Relaxed crystal structures

La4Fe3O12 (P2/m), relaxed in r2SCAN+U:
{"group": "P2/m", "cell": {"a": 5.506, "b": 5.394, "c": 7.907, "beta": 90.39}, "sites": [["La", "2m", 0.9922, 0, 0.2297], ["La", "2n", 0.4949, 0.5, 0.77], ["Fe", "1d", 0.5, 0, 0], ["Fe", "1f", 0, 0.5, 0.5], ["Fe", "1g", 0.5, 0, 0.5], ["O", "2n", 0.0762, 0.5, 0.2779], ["O", "2m", 0.5749, 0, 0.7368], ["O", "4o", 0.7332, 0.2377, 0.0292], ["O", "4o", 0.2454, 0.7477, 0.5506]]}

La4CuFe2O12 (P-1), relaxed in r2SCAN+U:
{"group": "P-1", "cell": {"a": 5.498, "b": 5.436, "c": 7.727, "alpha": 90.55, "beta": 89.41, "gamma": 90.34}, "sites": [["La", "2i", 0.9918, 0.0289, 0.2353], ["La", "2i", 0.5024, 0.4848, 0.7625], ["Fe", "1d", 0.5, 0, 0], ["Cu", "1g", 0, 0.5, 0.5], ["Fe", "1f", 0.5, 0, 0.5], ["O", "2i", 0.0617, 0.4857, 0.2686], ["O", "2i", 0.5623, -0.0007, 0.754], ["O", "2i", 0.7206, 0.2482, 0.0258], ["O", "2i", 0.2844, 0.7216, 0.5343], ["O", "2i", 0.2574, 0.2223, 0.9726], ["O", "2i", 0.7725, 0.7855, 0.4608]]}

Cu4Fe5O9 (Pm), relaxed in r2SCAN+U:
{"group": "Pm", "cell": {"a": 5.341, "b": 3.035, "c": 25.269, "beta": 93.9}, "sites": [["Cu", "1a", 0, 0, 0], ["Cu", "1a", 0.1813, 0, 0.5492], ["Cu", "1a", 0.4029, 0, 0.2254], ["Cu", "1a", 0.5948, 0, 0.7746], ["Cu", "1b", 0.0952, 0.5, 0.7746], ["Cu", "1b", 0.5005, 0.5, 0], ["Cu", "1b", 0.6969, 0.5, 0.5491], ["Cu", "1b", 0.9105, 0.5, 0.2254], ["Fe", "1a", 0.1147, 0, 0.3346], ["Fe", "1a", 0.2972, 0, 0.8873], ["Fe", "1a", 0.4758, 0, 0.4394], ["Fe", "1a", 0.7031, 0, 0.1128], ["Fe", "1a", 0.8926, 0, 0.662], ["Fe", "1b", 0.2032, 0.5, 0.1127], ["Fe", "1b", 0.393, 0.5, 0.6618], ["Fe", "1b", 0.611, 0.5, 0.3358], ["Fe", "1b", 0.7972, 0.5, 0.8873], ["Fe", "1b", 0.9762, 0.5, 0.4402], ["O", "1a", 0.0224, 0, 0.0724], ["O", "1a", 0.1538, 0, 0.4764], ["O", "1a", 0.212, 0, 0.6216], ["O", "1a", 0.3841, 0, 0.153], ["O", "1a", 0.4193, 0, 0.2979], ["O", "1a", 0.5735, 0, 0.7021], ["O", "1a", 0.6163, 0, 0.847], ["O", "1a", 0.81, 0, 0.3882], ["O", "1a", 0.978, 0, 0.9276], ["O", "1b", 0.0738, 0.5, 0.7022], ["O", "1b", 0.1164, 0.5, 0.847], ["O", "1b", 0.2686, 0.5, 0.387], ["O", "1b", 0.478, 0.5, 0.9276], ["O", "1b", 0.5225, 0.5, 0.0724], ["O", "1b", 0.6741, 0.5, 0.4767], ["O", "1b", 0.712, 0.5, 0.6216], ["O", "1b", 0.8837, 0.5, 0.153], ["O", "1b", 0.9419, 0.5, 0.298]]}

La4Fe3O12 (P-1), relaxed in r2SCAN:
{"group": "P-1", "cell": {"a": 5.471, "b": 5.58, "c": 7.8, "alpha": 90.08, "beta": 89.84, "gamma": 90.38}, "sites": [["La", "2i", 0.9874, 0.0575, 0.2351], ["La", "2i", 0.4931, 0.4601, 0.763], ["Fe", "1d", 0.5, 0, 0], ["Fe", "1g", 0, 0.5, 0.5], ["Fe", "1f", 0.5, 0, 0.5], ["O", "2i", 0.0724, 0.4903, 0.2757], ["O", "2i", 0.574, 0.003, 0.7333], ["O", "2i", 0.6916, 0.2652, 0.0309], ["O", "2i", 0.2745, 0.6989, 0.5431], ["O", "2i", 0.2374, 0.1911, 0.9651], ["O", "2i", 0.7691, 0.8042, 0.4539]]}
